Relaxed structures from a DFT study of LiNbO3 (R3c); LiNbO3-type structure, in biaxial tension in (10-10)

They can include metastable forms, forms that only their symmetry keeps from distorting, and reference structures, such as a clean host or a free molecule. Many lattices were held, and may come from another functional.

The crystal (LiNbO3), relaxed in r2SCAN with its biaxial tensile strain held at 0.8% and its other strains free:
{"group": "Cc", "cell": {"a": 8.849, "b": 5.177, "c": 5.526, "beta": 122.41}, "sites": [["Li", "4a", 0.4674, 0.2512, 0.1523], ["Nb", "4a", 0.2517, 0.2516, 0.5002], ["O", "4a", 0.015, 0.1251, 0.3127], ["O", "4a", 0.2095, 0.4301, 0.8119], ["O", "4a", 0.3353, 0.0566, 0.3098]]}

The crystal (LiNbO3), relaxed in r2SCAN with its biaxial tensile strain held at 2% and its other strains free:
{"group": "Cc", "cell": {"a": 8.791, "b": 5.239, "c": 5.574, "beta": 122.14}, "sites": [["Li", "4a", 0.4668, 0.2523, 0.1508], ["Nb", "4a", 0.2539, 0.2538, 0.4998], ["O", "4a", 0.0148, 0.1289, 0.315], ["O", "4a", 0.2101, 0.4327, 0.8132], ["O", "4a", 0.3335, 0.0578, 0.3083]]}

The crystal (LiNbO3), relaxed in r2SCAN with its biaxial tensile strain held at 4% and its other strains free:
{"group": "Cc", "cell": {"a": 8.715, "b": 5.342, "c": 5.665, "beta": 121.84}, "sites": [["Li", "4a", 0.4655, 0.2508, 0.1471], ["Nb", "4a", 0.2569, 0.2574, 0.4985], ["O", "4a", 0.0142, 0.136, 0.3186], ["O", "4a", 0.2111, 0.4367, 0.8154], ["O", "4a", 0.3312, 0.0607, 0.3074]]}

The crystal (LiNbO3), relaxed in r2SCAN with its biaxial tensile strain held at 8% and its other strains free:
{"group": "Cc", "cell": {"a": 8.62, "b": 5.547, "c": 5.872, "beta": 121.75}, "sites": [["Li", "4a", 0.047, 0.213, 0.8839], ["Nb", "4a", 0.2376, 0.2715, 0.501], ["O", "4a", 0.1679, 0.0711, 0.6801], ["O", "4a", 0.2833, 0.4378, 0.1786], ["O", "4a", 0.4851, 0.1616, 0.6693]]}

The crystal (LiNbO3), relaxed in r2SCAN with its biaxial tensile strain held at 10% and its other strains free:
{"group": "Cc", "cell": {"a": 8.563, "b": 5.65, "c": 5.993, "beta": 122.05}, "sites": [["Li", "4a", 0.0537, 0.1954, 0.897], ["Nb", "4a", 0.2363, 0.2849, 0.5026], ["O", "4a", 0.1636, 0.0865, 0.6697], ["O", "4a", 0.2825, 0.4313, 0.1787], ["O", "4a", 0.485, 0.1731, 0.665]]}

The crystal (LiNbO3), relaxed in r2SCAN with its biaxial tensile strain held at 5% and its other strains free:
{"group": "Cc", "cell": {"a": 8.684, "b": 5.393, "c": 5.712, "beta": 121.74}, "sites": [["Li", "4a", 0.4634, 0.2456, 0.142], ["Nb", "4a", 0.2584, 0.2597, 0.4984], ["O", "4a", 0.0142, 0.141, 0.3211], ["O", "4a", 0.2122, 0.4383, 0.8167], ["O", "4a", 0.3308, 0.0622, 0.3087]]}

The crystal (LiNbO3), relaxed in r2SCAN with its biaxial tensile strain held at 6.92% and its other strains free:
{"group": "Cc", "cell": {"a": 8.636, "b": 5.492, "c": 5.809, "beta": 121.65}, "sites": [["Li", "4a", 0.0442, 0.225, 0.8762], ["Nb", "4a", 0.2387, 0.2664, 0.5007], ["O", "4a", 0.1684, 0.0667, 0.6845], ["O", "4a", 0.2846, 0.4388, 0.1795], ["O", "4a", 0.4851, 0.154, 0.672]]}

The crystal (LiNbO3), relaxed in r2SCAN with its biaxial tensile strain held at 6.42% and its other strains free:
{"group": "Cc", "cell": {"a": 8.651, "b": 5.466, "c": 5.783, "beta": 121.66}, "sites": [["Li", "4a", 0.0419, 0.2306, 0.8705], ["Nb", "4a", 0.2395, 0.264, 0.5011], ["O", "4a", 0.1689, 0.0646, 0.6866], ["O", "4a", 0.2855, 0.4393, 0.1806], ["O", "4a", 0.4853, 0.1502, 0.6742]]}

The crystal (LiNbO3), relaxed in r2SCAN with its biaxial tensile strain held at 6% and its other strains free:
{"group": "Cc", "cell": {"a": 8.66, "b": 5.445, "c": 5.762, "beta": 121.68}, "sites": [["Li", "4a", 0.0402, 0.2366, 0.8667], ["Nb", "4a", 0.2401, 0.2624, 0.5012], ["O", "4a", 0.1691, 0.0637, 0.6884], ["O", "4a", 0.2862, 0.4392, 0.1811], ["O", "4a", 0.4854, 0.147, 0.6756]]}

The crystal (LiNbO3), relaxed in PBEsol with its biaxial tensile strain held at 0.8% and its other strains free:
{"group": "Cc", "cell": {"a": 8.849, "b": 5.176, "c": 5.509, "beta": 122.5}, "sites": [["Li", "4a", 0.4679, 0.2508, 0.1542], ["Nb", "4a", 0.2524, 0.2516, 0.5025], ["O", "4a", 0.0145, 0.127, 0.3112], ["O", "4a", 0.2103, 0.4308, 0.8105], ["O", "4a", 0.3339, 0.0549, 0.3085]]}

The crystal (LiNbO3), relaxed in PBEsol with its biaxial tensile strain held at 2% and its other strains free:
{"group": "Cc", "cell": {"a": 8.788, "b": 5.238, "c": 5.555, "beta": 122.19}, "sites": [["Li", "4a", 0.4673, 0.2521, 0.1524], ["Nb", "4a", 0.2547, 0.2538, 0.5021], ["O", "4a", 0.0143, 0.1308, 0.3139], ["O", "4a", 0.2108, 0.4334, 0.8117], ["O", "4a", 0.3319, 0.0559, 0.3069]]}

The crystal (LiNbO3), relaxed in PBEsol with its biaxial tensile strain held at 4% and its other strains free:
{"group": "Cc", "cell": {"a": 8.701, "b": 5.341, "c": 5.638, "beta": 121.77}, "sites": [["Li", "4a", 0.465, 0.249, 0.1468], ["Nb", "4a", 0.2579, 0.2574, 0.5012], ["O", "4a", 0.0141, 0.1381, 0.3183], ["O", "4a", 0.2121, 0.4373, 0.8143], ["O", "4a", 0.3299, 0.0582, 0.3064]]}

The crystal (LiNbO3), relaxed in PBEsol with its biaxial tensile strain held at 6% and its other strains free:
{"group": "Cc", "cell": {"a": 8.645, "b": 5.443, "c": 5.731, "beta": 121.55}, "sites": [["Li", "4a", 0.4591, 0.2329, 0.1323], ["Nb", "4a", 0.2608, 0.2622, 0.5015], ["O", "4a", 0.0146, 0.1498, 0.3247], ["O", "4a", 0.215, 0.4401, 0.8179], ["O", "4a", 0.3294, 0.0609, 0.3106]]}

The crystal (LiNbO3), relaxed in PBEsol with its biaxial tensile strain held at 5% and its other strains free:
{"group": "Cc", "cell": {"a": 8.671, "b": 5.392, "c": 5.682, "beta": 121.62}, "sites": [["Li", "4a", 0.4626, 0.2426, 0.1407], ["Nb", "4a", 0.2593, 0.2596, 0.5013], ["O", "4a", 0.0143, 0.1436, 0.3212], ["O", "4a", 0.2135, 0.4389, 0.8159], ["O", "4a", 0.3293, 0.0594, 0.3079]]}

The crystal (LiNbO3), relaxed in PBEsol with its biaxial tensile strain held at 8% and its other strains free:
{"group": "Cc", "cell": {"a": 8.608, "b": 5.546, "c": 5.835, "beta": 121.51}, "sites": [["Li", "4a", 0.0482, 0.2117, 0.8846], ["Nb", "4a", 0.2369, 0.2706, 0.4986], ["O", "4a", 0.1699, 0.0683, 0.6824], ["O", "4a", 0.2812, 0.4392, 0.1787], ["O", "4a", 0.4848, 0.1647, 0.6688]]}

The crystal (LiNbO3), relaxed in PBEsol with its biaxial tensile strain held at 10% and its other strains free:
{"group": "Cc", "cell": {"a": 8.548, "b": 5.649, "c": 5.957, "beta": 121.82}, "sites": [["Li", "4a", 0.0543, 0.1928, 0.8968], ["Nb", "4a", 0.2359, 0.2849, 0.5008], ["O", "4a", 0.1651, 0.0849, 0.6713], ["O", "4a", 0.2808, 0.432, 0.1793], ["O", "4a", 0.4849, 0.1761, 0.6648]]}

The crystal (LiNbO3), relaxed in PBEsol with its biaxial tensile strain held at 9% and its other strains free:
{"group": "Cc", "cell": {"a": 8.58, "b": 5.598, "c": 5.893, "beta": 121.6}, "sites": [["Li", "4a", 0.0513, 0.2017, 0.8911], ["Nb", "4a", 0.2362, 0.2769, 0.4995], ["O", "4a", 0.1681, 0.0755, 0.6777], ["O", "4a", 0.2806, 0.4364, 0.1784], ["O", "4a", 0.4848, 0.171, 0.6664]]}

The crystal (LiNbO3), relaxed in PBEsol with its biaxial tensile strain held at 8.5% and its other strains free:
{"group": "Cc", "cell": {"a": 8.593, "b": 5.572, "c": 5.862, "beta": 121.52}, "sites": [["Li", "4a", 0.0498, 0.2068, 0.8878], ["Nb", "4a", 0.2365, 0.2733, 0.4989], ["O", "4a", 0.1693, 0.0713, 0.6804], ["O", "4a", 0.2807, 0.4381, 0.1783], ["O", "4a", 0.4847, 0.168, 0.6676]]}

The crystal (LiNbO3), relaxed in PBEsol with its biaxial tensile strain held at 7.18% and its other strains free:
{"group": "Cc", "cell": {"a": 8.623, "b": 5.504, "c": 5.79, "beta": 121.47}, "sites": [["Li", "4a", 0.4549, 0.2191, 0.1219], ["Nb", "4a", 0.2623, 0.2667, 0.5018], ["O", "4a", 0.015, 0.1591, 0.3288], ["O", "4a", 0.2174, 0.4401, 0.82], ["O", "4a", 0.3294, 0.0642, 0.3145]]}

The crystal (LiNbO3), relaxed in RPBE with its biaxial tensile strain held at 0.8% and its other strains free:
{"group": "Cc", "cell": {"a": 9.045, "b": 5.293, "c": 5.659, "beta": 122.64}, "sites": [["Li", "4a", 0.0326, 0.2514, 0.8491], ["Nb", "4a", 0.2491, 0.2522, 0.504], ["O", "4a", 0.1688, 0.0566, 0.6886], ["O", "4a", 0.2871, 0.436, 0.1859], ["O", "4a", 0.4833, 0.1332, 0.6853]]}

The crystal (LiNbO3), relaxed in RPBE with its biaxial tensile strain held at 2% and its other strains free:
{"group": "Cc", "cell": {"a": 8.988, "b": 5.356, "c": 5.731, "beta": 122.74}, "sites": [["Li", "4a", 0.033, 0.2525, 0.852], ["Nb", "4a", 0.2459, 0.2554, 0.5045], ["O", "4a", 0.1708, 0.0601, 0.6904], ["O", "4a", 0.2869, 0.4375, 0.1836], ["O", "4a", 0.4845, 0.138, 0.6826]]}

The crystal (LiNbO3), relaxed in RPBE with its biaxial tensile strain held at 4% and its other strains free:
{"group": "Cc", "cell": {"a": 8.917, "b": 5.461, "c": 5.844, "beta": 122.79}, "sites": [["Li", "4a", 0.0367, 0.2427, 0.8627], ["Nb", "4a", 0.242, 0.2612, 0.5047], ["O", "4a", 0.1716, 0.066, 0.6886], ["O", "4a", 0.2853, 0.4389, 0.1797], ["O", "4a", 0.4853, 0.1479, 0.6773]]}

The crystal (LiNbO3), relaxed in RPBE with its biaxial tensile strain held at 6% and its other strains free:
{"group": "Cc", "cell": {"a": 8.888, "b": 5.566, "c": 5.974, "beta": 123.15}, "sites": [["Li", "4a", 0.0445, 0.2166, 0.8833], ["Nb", "4a", 0.2387, 0.2713, 0.5038], ["O", "4a", 0.171, 0.0745, 0.6805], ["O", "4a", 0.2817, 0.4361, 0.1755], ["O", "4a", 0.4851, 0.164, 0.67]]}

The crystal (LiNbO3), relaxed in RPBE with its biaxial tensile strain held at 3% and its other strains free:
{"group": "Cc", "cell": {"a": 8.947, "b": 5.408, "c": 5.789, "beta": 122.78}, "sites": [["Li", "4a", 0.034, 0.2503, 0.8556], ["Nb", "4a", 0.2437, 0.2581, 0.5048], ["O", "4a", 0.1716, 0.0631, 0.6905], ["O", "4a", 0.2865, 0.4385, 0.1818], ["O", "4a", 0.4851, 0.1422, 0.6803]]}

The crystal (LiNbO3), relaxed in RPBE with its biaxial tensile strain held at 5% and its other strains free:
{"group": "Cc", "cell": {"a": 8.9, "b": 5.513, "c": 5.908, "beta": 122.95}, "sites": [["Li", "4a", 0.0406, 0.2292, 0.8736], ["Nb", "4a", 0.2401, 0.2655, 0.504], ["O", "4a", 0.1715, 0.069, 0.6848], ["O", "4a", 0.2835, 0.4385, 0.1773], ["O", "4a", 0.4852, 0.156, 0.6733]]}

The crystal (LiNbO3), relaxed in RPBE with its biaxial tensile strain held at 5.5% and its other strains free:
{"group": "Cc", "cell": {"a": 8.894, "b": 5.539, "c": 5.941, "beta": 123.05}, "sites": [["Li", "4a", 0.0427, 0.2227, 0.8788], ["Nb", "4a", 0.2393, 0.2682, 0.5038], ["O", "4a", 0.1713, 0.0715, 0.6827], ["O", "4a", 0.2825, 0.4375, 0.1762], ["O", "4a", 0.4851, 0.1601, 0.6715]]}

The crystal (LiNbO3), relaxed in RPBE with its biaxial tensile strain held at 4.63% and its other strains free:
{"group": "Cc", "cell": {"a": 8.908, "b": 5.494, "c": 5.885, "beta": 122.9}, "sites": [["Li", "4a", 0.0391, 0.2345, 0.8696], ["Nb", "4a", 0.2408, 0.2638, 0.5042], ["O", "4a", 0.1717, 0.0677, 0.6863], ["O", "4a", 0.2841, 0.4387, 0.178], ["O", "4a", 0.4852, 0.153, 0.6748]]}
